Relaxed structures from a DFT study of butanal adsorbed on Si(100)-(2×1), with one Cl on each dimer atom

They can include metastable forms and reference structures, such as a clean host or a free molecule. Learned potentials proposed many of the starting structures, and made any amorphous part.

A slab (C4Cl8H24OSi56), relaxed in r2SCAN+rVV10 with the first 32 atoms held:
93
Lattice="10.8715 0 0 0 10.8715 0 0 0 32" pbc="T T F"
H 0.805 0.805 5.004
H 6.24 0.804 5
H 1.913 1.913 5.004
H 7.35 1.914 5
H 3.523 3.523 5.004
H 8.958 3.522 5
H 4.63 4.63 5.004
H 10.068 4.632 5
H 0.804 6.24 5
H 6.241 6.241 5.004
H 7.348 7.348 5.004
H 1.914 7.35 5
H 3.522 8.958 5
H 8.959 8.959 5.004
H 4.632 10.068 5
H 10.066 10.066 5.004
Si 0 0 5.927
Si 5.436 0 5.927
Si 2.718 2.718 5.927
Si 8.154 2.718 5.927
Si 0 5.436 5.927
Si 5.436 5.436 5.927
Si 2.718 8.154 5.927
Si 8.154 8.154 5.927
Si 4.077 1.359 7.286
Si 9.513 1.359 7.286
Si 1.359 4.077 7.286
Si 6.795 4.077 7.286
Si 4.077 6.795 7.286
Si 9.513 6.795 7.286
Si 1.359 9.513 7.286
Si 6.795 9.513 7.286
Si 8.132 0.022 8.642
Si 5.458 2.696 8.643
Si 10.85 2.739 8.643
Si 8.175 5.415 8.643
Si 2.696 5.458 8.642
Si 0.022 8.132 8.643
Si 5.414 8.176 8.643
Si 2.74 10.85 8.643
Si 1.359 1.358 9.923
Si 4.077 4.077 9.921
Si 6.794 6.796 9.922
Si 9.513 9.513 9.922
Si 6.795 1.358 10.077
Si 9.513 4.077 10.077
Si 1.359 6.795 10.078
Si 4.077 9.512 10.079
Si 0 -0.001 11.245
Si 2.719 2.718 11.243
Si 5.433 5.438 11.243
Si 8.153 8.156 11.244
Si 5.436 0 11.475
Si 8.155 2.716 11.473
Si 0.002 5.434 11.474
Si 2.718 8.153 11.476
Si 9.581 1.294 12.726
Si 4.01 1.424 12.724
Si 1.425 4.008 12.724
Si 6.728 4.141 12.718
Si 4.14 6.727 12.728
Si 9.449 6.861 12.721
Si 6.861 9.448 12.728
Si 1.293 9.577 12.728
Si 2.212 0.505 13.939
Si 0.502 2.216 13.945
Si 4.931 3.224 13.931
Si 3.217 4.931 13.943
Si 7.649 5.939 13.926
Si 5.94 7.648 13.936
Si 10.368 8.655 13.941
Si 8.66 10.369 13.938
Cl 2.716 0.006 15.873
Cl 8.17 0.002 15.877
Cl 0.012 2.731 15.868
Cl 5.443 2.725 15.866
Cl 2.715 5.414 15.877
Cl 8.157 5.434 15.859
Cl 5.455 8.135 15.879
Cl 10.856 8.146 15.876
H 8.18 2.835 17.48
O 10.377 4.522 18.375
H 6.901 0.946 18.481
C 8.153 2.722 18.567
H 9.072 2.194 18.835
H 6.006 2.441 18.75
H 7.31 4.706 18.874
C 6.933 1.913 18.986
C 9.402 4.908 18.97
C 8.164 4.1 19.206
H 9.38 5.935 19.402
H 6.938 1.726 20.062
H 8.039 4.037 20.298

A slab (C4Cl8H24OSi56), relaxed in r2SCAN+rVV10 with the first 32 atoms held:
93
Lattice="10.8715 0 0 0 10.8715 0 0 0 32" pbc="T T F"
H 0.805 0.805 5.004
H 6.24 0.804 5
H 1.913 1.913 5.004
H 7.35 1.914 5
H 3.523 3.523 5.004
H 8.958 3.522 5
H 4.63 4.63 5.004
H 10.068 4.632 5
H 0.804 6.24 5
H 6.241 6.241 5.004
H 7.348 7.348 5.004
H 1.914 7.35 5
H 3.522 8.958 5
H 8.959 8.959 5.004
H 4.632 10.068 5
H 10.066 10.066 5.004
Si 0 0 5.927
Si 5.436 0 5.927
Si 2.718 2.718 5.927
Si 8.154 2.718 5.927
Si 0 5.436 5.927
Si 5.436 5.436 5.927
Si 2.718 8.154 5.927
Si 8.154 8.154 5.927
Si 4.077 1.359 7.286
Si 9.513 1.359 7.286
Si 1.359 4.077 7.286
Si 6.795 4.077 7.286
Si 4.077 6.795 7.286
Si 9.513 6.795 7.286
Si 1.359 9.513 7.286
Si 6.795 9.513 7.286
Si 8.132 0.022 8.643
Si 5.458 2.696 8.643
Si 10.85 2.74 8.642
Si 8.176 5.414 8.643
Si 2.697 5.457 8.643
Si 0.022 8.132 8.643
Si 5.415 8.175 8.643
Si 2.74 10.85 8.643
Si 1.359 1.361 9.921
Si 4.078 4.077 9.923
Si 6.795 6.794 9.923
Si 9.512 9.514 9.921
Si 6.796 1.36 10.078
Si 9.513 4.077 10.078
Si 1.36 6.794 10.077
Si 4.078 9.513 10.076
Si 10.87 0.004 11.242
Si 2.718 2.719 11.245
Si 5.437 5.435 11.247
Si 8.154 8.154 11.243
Si 5.436 0.001 11.475
Si 8.154 2.719 11.476
Si 0.003 5.434 11.474
Si 2.721 8.153 11.472
Si 9.58 1.296 12.729
Si 4.013 1.427 12.726
Si 1.429 4.013 12.727
Si 6.729 4.142 12.729
Si 4.143 6.727 12.727
Si 9.449 6.859 12.721
Si 6.862 9.448 12.725
Si 1.295 9.58 12.715
Si 2.212 0.504 13.93
Si 0.504 2.219 13.943
Si 4.93 3.224 13.943
Si 7.656 5.938 13.939
Si 5.944 7.647 13.934
Si 10.372 8.659 13.926
Si 8.66 10.366 13.937
Si 3.219 4.937 13.951
Cl 0.02 2.717 15.878
Cl 5.426 2.717 15.877
Cl 2.708 5.438 15.874
Cl 8.162 5.451 15.874
Cl 5.453 8.141 15.874
Cl 0.019 8.154 15.856
Cl 8.169 10.849 15.88
Cl 2.712 10.859 15.863
H 2.935 8.216 17.508
O 1.035 6.256 18.484
H 4.899 9.391 18.498
C 3.009 8.323 18.594
H 3.492 10.444 18.628
H 1.101 9.363 18.729
C 0.705 7.308 18.973
H 3.434 7.384 18.956
C 3.915 9.492 18.957
C 1.609 8.489 19.16
H 10.532 7.457 19.331
H 4.058 9.554 20.039
H 1.63 8.694 20.242

A slab (C4Cl8H24OSi56), relaxed in r2SCAN+rVV10 with the first 32 atoms held:
93
Lattice="10.8715 0 0 0 10.8715 0 0 0 32" pbc="T T F"
H 0.805 0.805 5.004
H 6.24 0.804 5
H 1.913 1.913 5.004
H 7.35 1.914 5
H 3.523 3.523 5.004
H 8.958 3.522 5
H 4.63 4.63 5.004
H 10.068 4.632 5
H 0.804 6.24 5
H 6.241 6.241 5.004
H 7.348 7.348 5.004
H 1.914 7.35 5
H 3.522 8.958 5
H 8.959 8.959 5.004
H 4.632 10.068 5
H 10.066 10.066 5.004
Si 0 0 5.927
Si 5.436 0 5.927
Si 2.718 2.718 5.927
Si 8.154 2.718 5.927
Si 0 5.436 5.927
Si 5.436 5.436 5.927
Si 2.718 8.154 5.927
Si 8.154 8.154 5.927
Si 4.077 1.359 7.286
Si 9.513 1.359 7.286
Si 1.359 4.077 7.286
Si 6.795 4.077 7.286
Si 4.077 6.795 7.286
Si 9.513 6.795 7.286
Si 1.359 9.513 7.286
Si 6.795 9.513 7.286
Si 8.132 0.022 8.643
Si 5.458 2.696 8.643
Si 10.85 2.74 8.643
Si 8.176 5.414 8.642
Si 2.696 5.458 8.643
Si 0.021 8.133 8.643
Si 5.415 8.176 8.643
Si 2.74 10.85 8.642
Si 1.359 1.358 9.922
Si 4.077 4.077 9.921
Si 6.797 6.795 9.921
Si 9.513 9.513 9.924
Si 6.795 1.359 10.078
Si 9.511 4.077 10.077
Si 1.359 6.796 10.076
Si 4.078 9.515 10.076
Si 0 0.001 11.246
Si 2.719 2.716 11.242
Si 5.439 5.435 11.24
Si 8.154 8.154 11.246
Si 5.436 0 11.476
Si 8.154 2.718 11.475
Si 10.87 5.437 11.472
Si 2.718 8.157 11.471
Si 9.58 1.295 12.727
Si 4.011 1.425 12.728
Si 1.42 4.008 12.717
Si 6.729 4.144 12.725
Si 4.146 6.734 12.716
Si 9.445 6.858 12.726
Si 6.86 9.447 12.728
Si 1.295 9.58 12.727
Si 2.211 0.508 13.941
Si 0.501 2.22 13.946
Si 4.93 3.226 13.938
Si 3.22 4.935 13.915
Si 7.652 5.935 13.944
Si 5.941 7.646 13.939
Si 10.367 8.657 13.933
Si 8.657 10.37 13.94
Cl 2.718 5.449 15.848
Cl 2.709 0.009 15.877
Cl 0.005 2.736 15.871
Cl 5.407 2.751 15.883
Cl 8.157 5.419 15.867
Cl 5.439 8.14 15.876
Cl 10.865 8.159 15.875
Cl 8.164 10.867 15.875
H 1.774 3.949 18.2
O 9.967 4.527 18.34
H 1.488 6.484 18.255
H 9.891 6.536 18.418
C 10.479 5.599 18.547
H 3.778 5.391 18.724
C 1.028 5.796 18.98
C 1.833 4.518 19.132
C 3.286 4.791 19.493
H 3.85 3.862 19.595
H 1.361 3.89 19.892
H 1.002 6.375 19.914
H 3.365 5.335 20.437

A slab (C4Cl8H24OSi56), relaxed in r2SCAN+rVV10 with the first 32 atoms held:
93
Lattice="10.8715 0 0 0 10.8715 0 0 0 32" pbc="T T F"
H 0.805 0.805 5.004
H 6.24 0.804 5
H 1.913 1.913 5.004
H 7.35 1.914 5
H 3.523 3.523 5.004
H 8.958 3.522 5
H 4.63 4.63 5.004
H 10.068 4.632 5
H 0.804 6.24 5
H 6.241 6.241 5.004
H 7.348 7.348 5.004
H 1.914 7.35 5
H 3.522 8.958 5
H 8.959 8.959 5.004
H 4.632 10.068 5
H 10.066 10.066 5.004
Si 0 0 5.927
Si 5.436 0 5.927
Si 2.718 2.718 5.927
Si 8.154 2.718 5.927
Si 0 5.436 5.927
Si 5.436 5.436 5.927
Si 2.718 8.154 5.927
Si 8.154 8.154 5.927
Si 4.077 1.359 7.286
Si 9.513 1.359 7.286
Si 1.359 4.077 7.286
Si 6.795 4.077 7.286
Si 4.077 6.795 7.286
Si 9.513 6.795 7.286
Si 1.359 9.513 7.286
Si 6.795 9.513 7.286
Si 8.132 0.022 8.642
Si 5.458 2.696 8.644
Si 10.85 2.74 8.643
Si 8.176 5.414 8.643
Si 2.696 5.458 8.642
Si 0.022 8.132 8.644
Si 5.414 8.175 8.642
Si 2.74 10.85 8.644
Si 1.359 1.361 9.923
Si 4.077 4.078 9.922
Si 6.794 6.795 9.922
Si 9.511 9.513 9.923
Si 6.796 1.359 10.078
Si 9.513 4.075 10.078
Si 1.359 6.793 10.077
Si 4.078 9.512 10.077
Si 0 0.001 11.243
Si 2.716 2.722 11.245
Si 5.436 5.435 11.245
Si 8.15 8.154 11.244
Si 5.438 -0.001 11.474
Si 8.154 2.717 11.477
Si 0.001 5.433 11.475
Si 2.721 8.15 11.472
Si 9.579 1.292 12.729
Si 4.014 1.428 12.719
Si 1.426 4.012 12.732
Si 6.727 4.142 12.727
Si 4.143 6.726 12.726
Si 9.444 6.857 12.719
Si 6.858 9.444 12.73
Si 1.294 9.575 12.718
Si 2.22 0.499 13.926
Si 0.509 2.208 13.94
Si 4.928 3.224 13.941
Si 7.649 5.94 13.938
Si 5.935 7.649 13.946
Si 10.372 8.649 13.93
Si 8.662 10.36 13.936
Si 3.219 4.938 13.951
Cl 0.025 2.689 15.887
Cl 5.431 2.717 15.874
Cl 8.155 5.44 15.872
Cl 2.729 5.461 15.874
Cl 0.024 8.132 15.851
Cl 5.422 8.133 15.877
Cl 8.178 10.849 15.881
Cl 2.747 10.864 15.854
H 0.113 10.693 17.44
O 2.328 8.048 18.206
C 0.206 10.825 18.521
H 9.436 1.365 18.614
H 0.983 0.71 18.672
C 2.03 9.103 18.708
H 10.827 8.691 18.925
H 2.809 9.884 18.876
H 8.97 10.57 18.953
C 9.757 0.441 19.098
C 0.654 9.5 19.148
H 9.843 0.632 20.17
H 0.693 9.626 20.239

A slab (C4Cl8H24OSi56), relaxed in r2SCAN+rVV10 with the first 32 atoms held:
93
Lattice="10.8715 0 0 0 10.8715 0 0 0 32" pbc="T T F"
H 0.805 0.805 5.004
H 6.24 0.804 5
H 1.913 1.913 5.004
H 7.35 1.914 5
H 3.523 3.523 5.004
H 8.958 3.522 5
H 4.63 4.63 5.004
H 10.068 4.632 5
H 0.804 6.24 5
H 6.241 6.241 5.004
H 7.348 7.348 5.004
H 1.914 7.35 5
H 3.522 8.958 5
H 8.959 8.959 5.004
H 4.632 10.068 5
H 10.066 10.066 5.004
Si 0 0 5.927
Si 5.436 0 5.927
Si 2.718 2.718 5.927
Si 8.154 2.718 5.927
Si 0 5.436 5.927
Si 5.436 5.436 5.927
Si 2.718 8.154 5.927
Si 8.154 8.154 5.927
Si 4.077 1.359 7.286
Si 9.513 1.359 7.286
Si 1.359 4.077 7.286
Si 6.795 4.077 7.286
Si 4.077 6.795 7.286
Si 9.513 6.795 7.286
Si 1.359 9.513 7.286
Si 6.795 9.513 7.286
Si 2.717 0.006 8.642
Si 8.14 0.019 8.643
Si 5.459 2.693 8.638
Si 8.182 5.41 8.639
Si 2.689 5.459 8.646
Si 0.019 8.134 8.647
Si 5.42 8.16 8.626
Si 10.861 2.738 8.661
Si 4.069 4.065 9.913
Si 6.807 6.791 9.916
Si 9.522 9.52 9.937
Si 1.373 1.387 9.99
Si 4.048 9.493 10.004
Si 6.804 1.362 10.067
Si 9.518 4.083 10.082
Si 1.344 6.79 10.084
Si 5.423 5.432 11.208
Si 8.175 8.132 11.249
Si 10.853 0.018 11.289
Si 2.776 2.739 11.331
Si 2.688 8.195 11.44
Si 5.434 10.8 11.367
Si 8.148 2.74 11.478
Si 0.006 5.423 11.505
Si 4.158 6.787 12.62
Si 4.065 1.277 12.681
Si 6.696 4.169 12.702
Si 6.849 9.447 12.668
Si 9.558 1.333 12.772
Si 1.463 4.05 12.802
Si 9.457 6.862 12.773
Si 1.263 9.574 12.769
Si 2.233 0.489 13.949
Si 7.623 5.959 13.935
Si 5.921 7.673 13.89
Si 8.586 10.382 13.919
Si 0.524 2.218 13.966
Si 5.308 2.759 13.98
Si 10.295 8.72 13.981
Si 2.867 5.49 14.058
O 3.981 3.303 14.766
Cl 1.724 6.856 15.067
C 3.865 4.598 15.394
Cl 6.646 2.275 15.451
H 4.866 5.04 15.514
Cl 5.299 8.089 15.817
Cl 2.764 0.034 15.89
Cl 10.835 2.627 15.915
Cl 8.081 5.526 15.901
Cl 8.013 10.494 15.895
Cl 10.495 8.593 16.041
H 2.2 4.074 16.64
C 3.215 4.467 16.755
H 3.116 5.473 17.175
H 4.137 2.592 17.26
C 4.008 3.58 17.709
H 5.013 3.997 17.838
H 2.322 3.002 18.939
C 3.313 3.446 19.057
H 3.186 4.42 19.536
H 3.884 2.811 19.736
